Relaxed structures: Fm-3m BaO(100) on I4mm BaSrTi2O6(110) [perovskite (100)]

2 cells of BaO(100) on 1 of BaSrTi2O6(110), with [010] along [1-11]; the film is strained by +1.6% and +1.1% in the plane and −0.6% along its normal. The learned potential PET-MAD placed the film on the substrate, for up to three pairs of terminations. DFT then relaxed up to 6 Å on each side of the interface, with the rest of the substrate held and the rest of the film rigid, and the same atoms of each slab alone.

The strained slab of Fm-3m BaO(100) alone (14 Ba and 14 O atoms), relaxed in r2SCAN+rVV10:
28
Lattice="5.5915 0 0 -0.0288 5.5914 0 0 0 30.24" pbc="T T F"
Ba 5.574 0.028 6.931
Ba 2.77 2.818 6.932
O 2.781 0.014 7.058
O 5.56 2.803 7.058
Ba 2.776 0.029 9.63
O 5.578 0.026 9.554
O 2.767 2.824 9.557
Ba 5.56 2.828 9.63
O 2.781 0.033 12.383
Ba 5.577 0.033 12.383
Ba 2.767 2.828 12.383
O 5.563 2.828 12.383
Ba 2.781 0.033 15.124
O 5.577 0.033 15.124
O 2.767 2.828 15.124
Ba 5.563 2.828 15.124
O 2.781 0.033 17.865
Ba 5.577 0.033 17.865
Ba 2.767 2.828 17.865
O 5.563 2.828 17.865
Ba 2.785 0.036 20.621
Ba 5.566 2.832 20.621
O 5.564 0.03 20.677
O 2.754 2.825 20.677
O 2.777 0.015 23.194
O 5.558 2.811 23.194
Ba 5.576 0.03 23.319
Ba 2.766 2.826 23.319
